Relaxed point defects in MgTe (F-43m)

Each is one defect in a periodic cell, named by the atoms that it adds and removes. Nearby atoms may have rearranged, and its site needn't be the most stable one. Unless it was free, the lattice is the bulk crystal's, which may come from another functional.

One Te vacancy (Mg27Te26, charge +2), relaxed in r2SCAN:
53
Lattice="9.6988 0 -9.6988 0 9.6988 -9.6988 9.6988 9.6988 0" pbc="T T T"
Mg 16.171 16.161 -19.385
Te 14.568 14.562 -17.73
Te 17.775 17.769 -17.736
Te 11.265 8.066 -14.54
Te 8.075 11.266 -14.544
Te 14.564 11.369 -14.535
Te 11.371 14.565 -14.533
Te 17.776 14.556 -14.549
Te 14.556 17.783 -14.549
Mg 6.466 6.471 -12.938
Mg 12.92 6.463 -12.937
Mg 9.713 9.711 -12.877
Mg 16.165 9.709 -12.938
Mg 6.468 12.916 -12.939
Mg 12.922 12.921 -12.873
Mg 9.714 16.165 -12.935
Te 11.26 4.862 -11.339
Te 8.076 8.082 -11.325
Te 14.559 8.072 -11.325
Te 4.861 11.266 -11.335
Te 11.321 11.312 -11.3
Te 17.763 11.367 -11.339
Te 8.078 14.552 -11.327
Te 14.553 14.558 -11.325
Te 11.364 17.77 -11.332
Mg 9.707 6.526 -9.696
Mg 6.523 9.712 -9.692
Mg 12.936 9.687 -9.706
Mg 9.695 12.929 -9.709
Mg 16.101 12.918 -9.696
Mg 12.915 16.104 -9.692
Te 8.06 4.866 -8.144
Te 4.855 8.072 -8.14
Te 11.317 8.092 -8.087
Te 8.101 11.313 -8.085
Te 14.531 11.311 -8.09
Te 11.315 14.524 -8.089
Mg 3.237 3.231 -6.468
Mg 6.46 6.468 -6.488
Mg 12.926 6.526 -6.478
Mg 9.696 9.689 -6.471
Mg 16.11 9.711 -6.484
Mg 6.529 12.917 -6.479
Mg 9.714 16.102 -6.484
Mg 9.299 3.645 -6.072
Mg 3.638 9.297 -6.061
Te 4.855 4.853 -4.851
Te 11.311 11.312 -4.876
Te 8.075 8.074 -4.85
Mg 12.918 9.711 -3.299
Mg 9.708 12.918 -3.301
Mg 3.634 3.639 -0.405
Mg 9.291 9.297 -0.415

One Te vacancy (Mg27Te26, charge -2), relaxed in r2SCAN:
53
Lattice="9.6988 0 -9.6988 0 9.6988 -9.6988 9.6988 9.6988 0" pbc="T T T"
Mg 16.132 16.124 -19.312
Te 14.362 14.376 -17.898
Te 17.894 17.917 -17.925
Mg 9.686 6.577 -16.214
Mg 6.54 9.687 -16.219
Mg 10.391 12.368 -16.224
Mg 16.072 12.967 -16.188
Mg 12.949 16.082 -16.194
Mg 12.54 10.269 -16.118
Te 11.332 8.098 -14.552
Te 8.127 11.311 -14.594
Te 17.756 14.611 -14.63
Te 14.567 17.774 -14.616
Te 14.601 11.347 -14.46
Te 11.333 14.543 -14.524
Mg 9.685 9.675 -12.95
Mg 19.357 12.981 -12.963
Mg 6.468 6.492 -12.939
Mg 6.464 12.876 -12.939
Mg 12.978 12.982 -12.903
Mg 9.709 16.143 -12.924
Mg 12.949 19.368 -12.931
Te 17.727 11.347 -11.41
Te 11.301 4.838 -11.334
Te 14.547 8.043 -11.302
Te 8.068 8.082 -11.266
Te 4.807 11.307 -11.286
Te 11.318 11.32 -11.322
Te 8.058 14.532 -11.301
Te 11.305 17.781 -11.338
Te 14.581 14.614 -11.243
Mg 10.092 0.535 -9.769
Mg 6.559 3.267 -9.682
Mg 9.682 6.392 -9.682
Mg 3.249 6.577 -9.662
Mg 6.397 9.693 -9.66
Mg 12.933 9.691 -9.71
Mg 9.701 12.932 -9.693
Mg 12.233 2.629 -9.637
Te 11.316 8.072 -8.085
Te 8.069 11.327 -8.068
Te 14.562 11.324 -8.106
Te 11.316 14.575 -8.089
Te 8.268 4.688 -7.977
Te 4.734 8.231 -7.954
Mg 6.492 6.435 -6.559
Mg 9.697 9.693 -6.463
Mg 12.93 12.932 -6.484
Te 4.869 4.838 -4.873
Te 8.081 8.046 -4.871
Te 11.316 11.321 -4.853
Mg 3.215 6.447 -3.248
Mg 6.466 9.661 -3.235

One Te vacancy (Mg27Te26, charge -1, atomic moments summing to 0.3 μB), relaxed in r2SCAN:
53
Lattice="9.6988 0 -9.6988 0 9.6988 -9.6988 9.6988 9.6988 0" pbc="T T T"
Mg 16.143 16.139 -19.356
Mg 12.436 12.48 -19.26
Te 14.386 14.398 -17.892
Te 17.893 17.906 -17.905
Mg 10.191 12.508 -16.297
Mg 9.696 6.554 -16.206
Mg 6.536 9.695 -16.206
Mg 12.61 10.12 -16.208
Mg 16.088 12.957 -16.193
Mg 12.943 16.093 -16.193
Te 11.325 8.124 -14.556
Te 8.147 11.312 -14.586
Te 11.33 14.508 -14.55
Te 17.756 14.599 -14.621
Te 14.571 17.77 -14.614
Te 14.549 11.339 -14.511
Mg 19.362 12.969 -12.98
Mg 12.949 19.374 -12.962
Mg 6.467 6.486 -12.938
Mg 9.685 9.68 -12.914
Mg 6.464 12.898 -12.938
Mg 12.971 12.973 -12.89
Mg 9.709 16.146 -12.938
Te 17.776 11.336 -11.365
Te 11.304 4.8 -11.313
Te 8.064 8.073 -11.265
Te 14.545 8.062 -11.312
Te 4.785 11.31 -11.289
Te 11.321 11.321 -11.307
Te 8.071 14.537 -11.311
Te 11.31 17.808 -11.328
Te 14.581 14.599 -11.25
Mg 10.018 0.396 -9.685
Mg 6.547 3.257 -9.678
Mg 9.692 6.399 -9.683
Mg 3.243 6.554 -9.668
Mg 6.401 9.697 -9.672
Mg 12.936 9.693 -9.697
Mg 9.698 12.932 -9.689
Te 11.316 8.065 -8.086
Te 8.062 11.323 -8.076
Te 14.57 11.321 -8.099
Te 11.317 14.573 -8.089
Te 8.245 4.709 -7.981
Te 4.737 8.217 -7.971
Mg 6.481 6.445 -6.516
Mg 9.695 9.693 -6.478
Mg 12.934 12.932 -6.488
Te 4.856 4.842 -4.863
Te 8.082 8.064 -4.865
Te 11.313 11.319 -4.869
Mg 3.215 6.449 -3.236
Mg 6.463 9.687 -3.24

One Te vacancy (Mg27Te26, charge -3, atomic moments summing to 0.2 μB), relaxed in r2SCAN:
53
Lattice="9.6988 0 -9.6988 0 9.6988 -9.6988 9.6988 9.6988 0" pbc="T T T"
Mg 16.148 16.138 -19.299
Mg 10.231 10.181 -19.208
Te 14.408 14.431 -17.875
Te 17.871 17.869 -17.87
Mg 10.522 12.514 -16.477
Mg 12.4 10.181 -16.342
Mg 9.675 6.536 -16.183
Mg 6.553 9.693 -16.188
Mg 16.045 12.938 -16.175
Mg 12.939 16.082 -16.184
Te 8.174 11.354 -14.643
Te 17.748 14.554 -14.595
Te 14.559 17.785 -14.591
Te 11.324 8.066 -14.549
Te 14.514 11.275 -14.548
Te 11.312 14.565 -14.521
Mg 9.683 9.685 -12.992
Mg 12.957 12.945 -12.972
Mg 9.669 3.248 -12.911
Mg 3.25 9.685 -12.887
Mg 16.169 9.751 -12.933
Mg 6.47 12.839 -12.937
Mg 9.711 16.165 -12.918
Mg 16.161 16.174 -12.94
Te 11.314 4.869 -11.357
Te 8.064 8.091 -11.29
Te 14.57 8.065 -11.309
Te 11.314 11.312 -11.327
Te 17.819 11.283 -11.323
Te 8.057 14.534 -11.308
Te 14.575 14.555 -11.284
Te 11.308 17.774 -11.324
Te 4.76 11.354 -11.235
Mg 6.579 3.243 -9.703
Mg 9.685 6.39 -9.697
Mg 3.257 6.541 -9.694
Mg 6.379 9.696 -9.685
Mg 12.941 9.687 -9.715
Mg 9.694 12.93 -9.701
Mg 12.129 2.824 -9.4
Te 11.313 8.075 -8.09
Te 8.065 11.321 -8.073
Te 14.566 11.318 -8.102
Te 11.317 14.558 -8.088
Te 8.215 4.741 -8.006
Te 4.758 8.177 -7.999
Mg 6.486 6.446 -6.567
Mg 3.242 3.233 -6.476
Mg 9.69 9.688 -6.46
Te 4.879 4.836 -4.866
Te 8.066 8.066 -4.86
Te 11.319 11.315 -4.853
Mg 3.23 6.465 -3.25

One Mg vacancy (Mg26Te27, charge -2), relaxed in r2SCAN:
53
Lattice="9.6988 0 -9.6988 0 9.6988 -9.6988 9.6988 9.6988 0" pbc="T T T"
Mg 12.859 12.863 -19.322
Mg 16.219 16.23 -19.317
Te 11.218 11.233 -17.878
Te 14.539 14.541 -17.797
Te 17.839 17.848 -17.842
Mg 12.847 9.775 -16.244
Mg 9.775 12.863 -16.237
Mg 12.942 16.145 -16.151
Mg 19.312 16.221 -16.227
Mg 16.224 19.324 -16.223
Mg 16.14 12.939 -16.149
Te 11.309 8.078 -14.564
Te 8.076 11.323 -14.559
Te 14.539 11.287 -14.556
Te 11.298 14.54 -14.554
Te 14.55 17.787 -14.55
Te 17.79 14.538 -14.546
Mg 9.694 9.699 -12.96
Mg 12.948 12.939 -12.953
Mg 12.924 6.481 -12.927
Mg 16.235 9.786 -12.865
Mg 6.477 12.933 -12.922
Mg 19.322 12.867 -12.863
Mg 16.151 16.144 -12.945
Mg 9.78 16.229 -12.871
Mg 12.878 19.327 -12.878
Te 11.32 4.843 -11.321
Te 8.077 8.079 -11.317
Te 14.561 8.085 -11.32
Te 4.84 11.325 -11.322
Te 11.314 11.318 -11.318
Te 14.557 14.532 -11.304
Te 8.08 14.569 -11.315
Te 11.265 17.847 -11.26
Te 17.869 11.238 -11.232
Mg 16.238 12.859 -9.773
Mg 12.878 16.221 -9.784
Mg 9.697 6.438 -9.698
Mg 6.434 9.7 -9.699
Mg 12.958 9.701 -9.7
Mg 9.697 12.961 -9.699
Te 8.076 4.84 -8.076
Te 4.833 8.079 -8.082
Te 11.316 8.082 -8.081
Te 8.077 11.318 -8.081
Te 14.559 11.321 -8.077
Te 11.318 14.565 -8.083
Mg 6.473 6.48 -6.472
Mg 12.924 12.931 -6.476
Mg 9.699 9.702 -6.439
Te 4.849 4.853 -4.85
Te 8.083 8.083 -4.836
Te 11.322 11.324 -4.839

One Mg vacancy (Mg26Te27, charge -1, atomic moments summing to 0.6 μB), relaxed in r2SCAN:
53
Lattice="9.6988 0 -9.6988 0 9.6988 -9.6988 9.6988 9.6988 0" pbc="T T T"
Mg 12.824 12.863 -19.315
Te 11.185 11.173 -17.895
Te 14.525 14.54 -17.792
Te 17.787 17.749 -17.768
Mg 9.784 12.866 -16.257
Mg 9.701 6.475 -16.152
Mg 12.857 9.79 -16.23
Mg 16.142 12.944 -16.154
Te 14.54 11.31 -14.556
Te 11.316 14.541 -14.57
Te 11.329 8.094 -14.546
Te 8.103 11.341 -14.549
Te 17.774 14.545 -14.535
Te 14.545 17.815 -14.549
Mg 12.93 6.475 -12.92
Mg 9.701 9.699 -12.942
Mg 16.227 9.794 -12.879
Mg 12.947 12.943 -12.946
Mg 16.157 16.169 -12.933
Mg 19.312 12.877 -12.85
Te 11.313 4.842 -11.319
Te 8.081 8.087 -11.312
Te 14.562 8.1 -11.328
Te 4.84 11.34 -11.294
Te 11.321 11.325 -11.32
Te 14.561 14.545 -11.31
Te 8.081 14.55 -11.317
Te 11.311 17.747 -11.334
Te 17.893 11.193 -11.221
Mg 16.262 12.871 -9.781
Mg 9.699 6.444 -9.7
Mg 3.229 6.482 -9.696
Mg 16.166 6.481 -9.694
Mg 6.45 9.7 -9.695
Mg 12.948 9.701 -9.704
Mg 9.698 12.937 -9.699
Te 8.084 4.841 -8.081
Te 4.839 8.098 -8.07
Te 11.315 8.089 -8.086
Te 8.075 11.325 -8.078
Te 14.56 11.338 -8.104
Te 11.316 14.548 -8.079
Mg 6.51 0.04 -6.501
Mg 3.238 3.233 -6.469
Mg 6.471 6.474 -6.477
Mg 12.937 6.47 -6.468
Mg 9.695 9.701 -6.457
Te 8.068 8.097 -4.851
Te 4.851 4.854 -4.849
Te 11.295 11.343 -4.85
Mg 9.693 6.47 -3.251
Mg 3.192 0.046 -3.198
Mg 6.465 3.234 -3.23

One interstitial Te atom (Mg27Te28, charge -2), relaxed in r2SCAN:
55
Lattice="9.6988 0 -9.6988 0 9.6988 -9.6988 9.6988 9.6988 0" pbc="T T T"
Te 14.582 14.555 -18.113
Te 11.323 11.328 -17.773
Te 17.797 17.803 -17.792
Mg 16.103 12.978 -16.1
Mg 13.012 16.079 -16.088
Te 14.539 14.503 -14.551
Te 18.106 14.548 -14.574
Te 14.544 18.095 -14.556
Te 11.304 8.089 -14.531
Te 14.554 10.96 -14.54
Te 8.087 11.309 -14.536
Te 10.982 14.556 -14.521
Mg 12.987 12.987 -12.986
Mg 16.073 16.079 -13.017
Mg 12.926 6.473 -12.923
Mg 9.688 9.691 -12.908
Mg 6.471 12.927 -12.926
Te 8.045 8.041 -11.356
Te 11.309 4.863 -11.305
Te 14.533 8.091 -11.302
Te 4.864 11.306 -11.31
Te 11.326 11.32 -11.329
Te 17.785 11.321 -11.314
Te 8.092 14.53 -11.307
Te 11.305 17.801 -11.304
Te 14.519 14.552 -10.984
Mg 9.707 0.027 -9.694
Mg 9.697 6.497 -9.703
Mg 6.495 9.691 -9.71
Mg 12.905 9.692 -9.691
Mg 9.698 12.905 -9.698
Mg 6.476 3.221 -9.642
Mg 3.199 6.496 -9.626
Te 8.09 4.864 -8.095
Te 11.347 8.043 -8.052
Te 4.867 8.093 -8.094
Te 8.069 11.32 -8.069
Te 14.534 11.311 -8.092
Te 11.306 14.532 -8.09
Mg 6.484 0.064 -6.489
Mg 9.637 3.224 -6.475
Mg 0.069 6.492 -6.495
Mg 6.473 6.472 -6.475
Mg 3.214 9.628 -6.485
Mg 9.71 9.692 -6.494
Mg 12.927 12.928 -6.472
Te 8.096 8.089 -4.87
Te 11.31 11.31 -4.863
Te 4.85 4.85 -4.849
Mg 3.215 0.062 -3.217
Mg 0.062 3.223 -3.223
Mg 9.627 6.496 -3.2
Mg 6.497 9.622 -3.206
Mg 3.229 3.223 -0.059
Mg 6.503 6.497 -0.072

One interstitial Te atom (Mg27Te28, charge -1, atomic moments summing to 0.6 μB), relaxed in r2SCAN:
55
Lattice="9.6988 0 -9.6988 0 9.6988 -9.6988 9.6988 9.6988 0" pbc="T T T"
Te 14.601 14.567 -18.154
Te 11.367 11.327 -17.775
Te 17.773 17.837 -17.811
Mg 15.986 12.866 -16.228
Mg 13.149 16.23 -16.22
Mg 19.342 16.172 -16.201
Mg 9.77 12.944 -16.146
Te 14.524 14.537 -14.564
Te 17.838 14.551 -14.594
Te 14.542 18.165 -14.551
Te 11.251 8.023 -14.549
Te 14.563 10.936 -14.545
Te 8.158 11.359 -14.535
Te 11.24 14.564 -14.501
Mg 9.691 9.67 -12.921
Mg 6.489 12.935 -12.93
Mg 13.11 12.859 -12.879
Mg 19.324 12.945 -12.947
Mg 9.755 16.186 -12.883
Mg 15.934 16.205 -12.902
Te 11.243 4.851 -11.355
Te 8.039 8.047 -11.343
Te 14.529 8.063 -11.329
Te 4.872 11.327 -11.31
Te 11.334 11.283 -11.324
Te 17.749 11.316 -11.307
Te 8.16 14.525 -11.346
Te 11.335 17.836 -11.274
Te 14.506 14.546 -10.955
Mg 9.71 0.062 -9.688
Mg 9.693 6.488 -9.703
Mg 6.46 9.67 -9.709
Mg 12.935 9.677 -9.696
Mg 9.7 12.87 -9.7
Mg 6.511 3.23 -9.594
Mg 3.151 6.487 -9.576
Te 4.871 8.057 -8.069
Te 11.34 8.061 -8.071
Te 8.057 11.283 -8.083
Te 14.525 11.323 -8.084
Te 11.242 14.521 -8.052
Te 8.154 4.852 -8.041
Mg 6.527 0.133 -6.481
Mg 6.49 6.446 -6.454
Mg 3.184 9.573 -6.475
Mg 9.699 9.68 -6.476
Mg 12.91 12.932 -6.465
Te 11.238 11.36 -4.859
Te 4.849 4.837 -4.848
Te 8.151 8.027 -4.846
Mg 3.171 0.137 -3.214
Mg 3.212 6.446 -3.239
Mg 6.53 9.572 -3.211
Mg 3.196 3.241 -0.101
Mg 6.563 6.504 -0.128

One interstitial Mg atom (Mg28Te27, charge +1, atomic moments summing to 0.3 μB), loosely relaxed in r2SCAN:
55
Lattice="9.6988 0 -9.6988 0 9.6988 -9.6988 9.6988 9.6988 0" pbc="T T T"
Te 11.318 11.344 -17.762
Te 14.568 14.497 -17.823
Te 17.778 17.749 -17.782
Mg 9.704 6.469 -16.157
Mg 12.915 9.688 -16.164
Te 14.676 17.785 -14.708
Te 14.567 11.297 -14.573
Te 17.811 14.516 -14.557
Te 11.317 8.079 -14.547
Te 8.103 11.339 -14.539
Te 11.369 14.625 -14.494
Mg 6.591 6.494 -12.973
Mg 9.704 9.685 -12.942
Mg 16.16 9.693 -12.918
Mg 12.946 12.779 -12.923
Mg 12.961 16.297 -12.9
Mg 12.953 19.297 -12.905
Te 11.323 4.849 -11.323
Te 8.091 8.093 -11.306
Te 14.55 8.08 -11.317
Te 4.83 11.269 -11.337
Te 11.3 11.298 -11.299
Te 17.761 11.351 -11.334
Te 8.041 14.498 -11.293
Te 14.535 14.561 -11.337
Te 11.15 17.782 -11.185
Mg 6.504 3.197 -9.652
Mg 9.715 6.462 -9.721
Mg 16.157 6.471 -9.704
Mg 6.463 9.71 -9.707
Mg 12.946 9.686 -9.703
Mg 9.696 12.927 -9.681
Mg 9.569 0.082 -9.594
Mg 3.198 6.496 -9.578
Te 8.087 4.875 -8.078
Te 4.858 8.101 -8.077
Te 11.298 8.097 -8.096
Te 8.087 11.304 -8.083
Te 14.527 11.341 -8.095
Te 11.308 14.523 -8.054
Mg 6.572 0.079 -6.589
Mg 12.993 6.49 -6.639
Mg 9.67 3.222 -6.49
Mg 6.445 6.467 -6.455
Mg 9.711 9.72 -6.456
Mg 6.486 12.927 -6.476
Mg 3.225 3.22 -6.427
Te 8.065 8.103 -4.869
Te 4.845 4.852 -4.847
Te 11.357 11.255 -4.808
Mg 0.041 3.217 -3.24
Mg 6.428 3.214 -3.237
Mg 3.234 6.467 -3.233
Mg 9.52 6.492 -3.174
Mg 3.231 3.211 -0.041

Te in place of one Mg atom (Mg26Te28, charge +1, atomic moments summing to 0.6 μB), relaxed in r2SCAN:
54
Lattice="9.6988 0 -9.6988 0 9.6988 -9.6988 9.6988 9.6988 0" pbc="T T T"
Te 11.266 11.272 -17.832
Te 14.502 14.487 -17.765
Te 17.538 17.652 -17.515
Mg 9.741 6.422 -16.064
Te 14.51 11.304 -14.585
Te 11.333 14.488 -14.593
Te 11.314 8.104 -14.521
Te 8.09 11.363 -14.497
Te 17.77 14.51 -14.515
Te 14.568 17.725 -14.531
Mg 6.507 6.463 -12.89
Mg 12.954 6.504 -12.917
Mg 9.701 9.721 -12.906
Mg 12.935 12.914 -12.933
Te 11.589 17.648 -11.551
Te 17.665 11.455 -11.423
Te 11.339 4.891 -11.293
Te 8.095 8.099 -11.302
Te 14.559 8.11 -11.279
Te 11.32 11.336 -11.299
Te 4.903 11.362 -11.307
Te 14.587 14.509 -11.324
Te 8.121 14.617 -11.277
Mg 3.339 6.421 -9.654
Mg 16.078 6.403 -9.685
Mg 9.711 6.501 -9.686
Mg 6.493 9.721 -9.694
Mg 12.918 9.72 -9.682
Mg 9.71 12.947 -9.687
Mg 6.432 3.306 -9.568
Te 8.107 4.894 -8.052
Te 4.88 8.104 -8.079
Te 11.331 8.095 -8.064
Te 8.101 11.336 -8.075
Te 11.313 14.599 -8.085
Te 14.525 11.34 -8.049
Mg 9.681 3.205 -6.49
Mg 3.238 3.302 -6.457
Mg 12.925 6.451 -6.473
Mg 3.202 9.675 -6.497
Mg 9.716 9.721 -6.475
Mg 6.461 12.912 -6.464
Mg 6.484 6.506 -6.437
Mg 6.377 0.12 -6.322
Te 11.348 11.339 -4.867
Te 4.864 4.892 -4.834
Te 8.121 8.112 -4.831
Mg 3.378 0.116 -3.319
Mg 0.122 3.303 -3.266
Mg 9.719 6.406 -3.313
Mg 6.396 9.663 -3.299
Mg 6.497 3.315 -3.202
Te 9.315 9.243 -0.381
Mg 3.208 3.205 -0.022

Mg in place of one Te atom (Mg28Te26, charge +4), relaxed in r2SCAN:
54
Lattice="9.6988 0 -9.6988 0 9.6988 -9.6988 9.6988 9.6988 0" pbc="T T T"
Te 14.521 14.591 -17.675
Te 17.745 17.814 -17.682
Mg 16.2 12.988 -16.127
Mg 19.364 16.141 -16.143
Te 14.55 17.779 -14.551
Te 11.205 8.117 -14.526
Te 8.022 11.317 -14.49
Te 14.534 11.442 -14.505
Te 11.315 14.606 -14.475
Te 17.745 14.61 -14.515
Mg 19.353 12.977 -12.978
Mg 6.446 6.502 -12.91
Mg 12.815 6.547 -12.872
Mg 16.085 9.815 -12.852
Mg 9.689 9.766 -12.846
Mg 12.868 12.939 -12.834
Te 11.197 4.897 -11.31
Te 8.082 8.087 -11.316
Te 14.51 8.115 -11.292
Te 4.83 11.287 -11.293
Te 11.284 11.342 -11.258
Te 17.745 11.43 -11.3
Te 14.561 14.551 -11.323
Te 11.353 17.801 -11.292
Te 8.019 14.614 -11.208
Mg 3.374 9.565 -9.827
Mg 12.893 9.719 -9.665
Mg 6.732 9.753 -9.651
Mg 9.691 12.949 -9.671
Mg 12.91 15.912 -9.657
Mg 9.681 6.549 -9.636
Mg 16.082 6.552 -9.588
Mg 16.076 12.934 -9.636
Te 8.013 4.906 -8.083
Te 4.841 8.108 -8.101
Te 14.489 11.342 -8.057
Te 11.274 8.127 -8.047
Te 8.102 11.391 -8.002
Te 11.262 14.545 -8.019
Mg 16.075 9.768 -6.459
Mg 3.214 3.247 -6.449
Mg 12.859 6.55 -6.449
Mg 9.681 9.715 -6.44
Mg 6.53 6.402 -6.297
Mg 9.33 3.607 -6.096
Mg 3.664 9.291 -5.862
Te 11.249 11.381 -4.86
Te 4.757 4.91 -4.782
Te 8.019 8.174 -4.769
Mg 12.894 9.741 -3.488
Mg 6.537 3.397 -3.291
Mg 9.544 6.401 -3.279
Mg 3.647 3.836 -0.433
Mg 9.101 9.273 -0.442

Mg in place of one Te atom (Mg28Te26, charge -2), loosely relaxed in r2SCAN:
54
Lattice="9.6988 0 -9.6988 0 9.6988 -9.6988 9.6988 9.6988 0" pbc="T T T"
Mg 16.09 15.971 -19.275
Mg 11.843 12.582 -18.59
Te 17.831 17.718 -17.905
Te 14.357 14.325 -17.809
Mg 10.442 10.814 -16.832
Mg 6.598 9.674 -16.272
Mg 13.014 16.126 -16.172
Mg 12.884 9.817 -16.104
Te 8.307 11.358 -14.791
Te 17.784 14.558 -14.623
Te 14.636 17.829 -14.625
Te 14.625 11.315 -14.47
Te 11.44 7.842 -14.446
Te 11.397 14.801 -14.316
Mg 9.815 9.662 -13.101
Mg 6.497 6.481 -12.977
Mg 6.503 12.78 -12.953
Mg 12.961 12.942 -12.957
Mg 16.116 9.631 -12.894
Mg 3.32 9.706 -12.938
Te 8.121 8.151 -11.413
Te 11.356 11.27 -11.36
Te 17.691 11.324 -11.42
Te 14.555 7.937 -11.28
Te 4.791 11.346 -11.27
Te 8.066 14.468 -11.311
Te 14.573 14.59 -11.326
Te 11.351 17.844 -11.318
Te 11.251 4.644 -11.185
Mg 9.895 0.326 -9.774
Mg 9.663 6.454 -9.786
Mg 6.445 9.716 -9.775
Mg 6.509 3.253 -9.726
Mg 3.26 6.535 -9.704
Mg 12.956 9.625 -9.73
Mg 9.736 12.879 -9.725
Te 7.913 5.05 -8.123
Te 11.319 8.029 -8.099
Te 4.83 8.172 -8.07
Te 8.102 11.284 -8.098
Te 14.582 11.282 -8.138
Te 11.362 14.519 -8.132
Mg 10.147 3.94 -6.803
Mg 0.049 6.486 -6.51
Mg 9.703 9.654 -6.475
Mg 6.43 12.919 -6.494
Mg 12.955 12.882 -6.501
Mg 6.343 6.541 -6.43
Te 11.325 11.284 -4.876
Te 4.878 4.748 -4.837
Te 8.059 8.072 -4.83
Mg 9.659 12.925 -3.274
Mg 3.209 6.195 -3.076
Mg 9.641 6.557 -3.088

Mg in place of one Te atom (Mg28Te26, charge -4), relaxed in r2SCAN:
54
Lattice="9.6988 0 -9.6988 0 9.6988 -9.6988 9.6988 9.6988 0" pbc="T T T"
Mg 12.836 12.759 -19.302
Te 14.736 14.579 -17.978
Te 17.863 17.896 -17.692
Mg 12.816 10.872 -17.023
Mg 12.663 15.602 -16.407
Mg 9.944 10.361 -16.327
Mg 16.079 12.912 -16.225
Mg 19.313 16.152 -16.081
Mg 15.985 19.122 -16.044
Te 11.219 8.17 -14.586
Te 14.491 11.355 -14.572
Te 14.319 17.432 -14.595
Te 17.739 14.458 -14.534
Te 7.939 10.952 -14.391
Te 11.081 14.446 -14.422
Mg 12.942 6.612 -13.037
Mg 12.828 12.905 -12.964
Mg 9.737 3.224 -12.878
Mg 16.194 9.901 -12.933
Mg 16.082 16.043 -12.881
Mg 12.989 19.298 -12.927
Mg 9.802 16.296 -12.846
Mg 9.569 9.415 -12.727
Te 11.494 4.872 -11.506
Te 4.987 11.298 -11.473
Te 14.593 8.167 -11.343
Te 11.242 11.218 -11.276
Te 8.126 14.614 -11.311
Te 17.826 11.375 -11.24
Te 14.435 14.461 -11.224
Te 11.284 17.962 -11.182
Te 8.085 7.726 -11.096
Mg 6.425 9.598 -9.762
Mg 3.203 6.565 -9.678
Mg 16.297 6.627 -9.684
Mg 12.9 9.632 -9.661
Mg 9.676 12.928 -9.691
Mg 6.477 3.222 -9.614
Mg 10.559 1.143 -9.539
Mg 9.902 5.921 -9.455
Te 11.293 7.988 -8.081
Te 8.066 11.26 -8.113
Te 11.281 14.555 -8.05
Te 4.712 8.242 -8.038
Te 14.517 11.222 -8.009
Te 7.944 4.744 -7.851
Mg 10.749 3.359 -7.509
Mg 6.395 6.6 -6.547
Mg 9.704 9.646 -6.489
Mg 3.229 3.232 -6.445
Te 4.858 4.909 -4.885
Te 11.328 11.264 -4.856
Te 8.063 8.138 -4.814
Mg 6.56 3.28 -3.312

Mg in place of one Te atom (Mg28Te26, charge -1, atomic moments summing to 0.2 μB), relaxed in r2SCAN:
54
Lattice="9.6988 0 -9.6988 0 9.6988 -9.6988 9.6988 9.6988 0" pbc="T T T"
Te 17.712 17.579 -17.842
Te 14.437 14.435 -17.735
Mg 10.55 10.914 -16.995
Mg 6.615 9.71 -16.258
Mg 13.038 16.233 -16.123
Te 8.384 11.42 -14.844
Te 17.769 14.484 -14.554
Te 14.659 17.902 -14.564
Te 11.356 7.861 -14.46
Te 14.526 11.235 -14.55
Te 11.429 14.78 -14.362
Mg 9.782 9.706 -13.068
Mg 6.512 12.786 -12.975
Mg 12.958 12.907 -12.963
Mg 16.192 16.178 -12.975
Mg 16.137 9.686 -12.904
Mg 3.316 9.765 -12.896
Te 8.077 8.196 -11.425
Te 14.594 14.528 -11.358
Te 14.54 7.994 -11.309
Te 17.79 11.23 -11.298
Te 11.345 11.286 -11.342
Te 8.078 14.47 -11.348
Te 11.385 17.792 -11.325
Te 11.245 4.731 -11.209
Te 4.758 11.437 -11.231
Mg 9.639 6.532 -9.804
Mg 6.412 9.764 -9.783
Mg 12.942 9.645 -9.707
Mg 9.713 12.89 -9.713
Mg 16.205 12.901 -9.733
Mg 6.359 15.971 -9.701
Mg 12.968 16.136 -9.732
Mg 9.748 19.287 -9.652
Mg 12.101 3.279 -8.878
Te 7.911 5.053 -8.18
Te 11.312 8.04 -8.087
Te 4.858 8.091 -8.136
Te 8.081 11.29 -8.094
Te 14.58 11.286 -8.117
Te 11.349 14.509 -8.116
Mg 10.057 3.978 -6.794
Mg 3.188 9.559 -6.466
Mg 9.696 9.673 -6.473
Mg 6.426 12.873 -6.457
Mg 12.949 12.888 -6.484
Mg 9.7 16.096 -6.479
Mg 6.377 6.525 -6.425
Te 11.319 11.289 -4.86
Te 4.879 4.765 -4.839
Te 8.064 8.085 -4.83
Mg 9.674 12.872 -3.213
Mg 3.232 6.26 -3.114
Mg 9.661 6.54 -3.135
